Relaxed structures: Pt3Sb2 with Zn on 2 of 8 Sb sites

The cell and atoms relaxed within their starting symmetry. The learned potential PET-MAD chose the sites of any additives.

The crystal (Pt12Sb6Zn2), relaxed in r2SCAN:
20
Lattice="6.7736 0.3759 -0.1083 -1.4166 7.0686 0.2207 -1.1722 -1.2151 7.6757" pbc="T T T"
Pt 2.93 2.196 0.381
Zn 4.736 0.416 0.947
Pt 0.458 0.61 0.985
Sb 0.682 3.966 1.165
Pt 5.027 5.262 1.488
Pt 2.411 5.512 2.548
Sb 4.155 2.986 2.687
Pt 1.575 2.123 2.833
Zn 0.079 6.424 3.196
Pt 5.961 1.159 3.412
Pt -1.702 5.019 4.372
Sb 4.084 -0.247 4.576
Pt 2.582 3.819 4.779
Sb 0.041 3.108 4.899
Pt 1.773 0.823 5.252
Pt -0.765 1.273 6.566
Pt 3.623 5.374 6.744
Sb 3.537 2.489 6.841
Sb -0.605 5.848 6.789
Pt 1.265 4.13 7.422
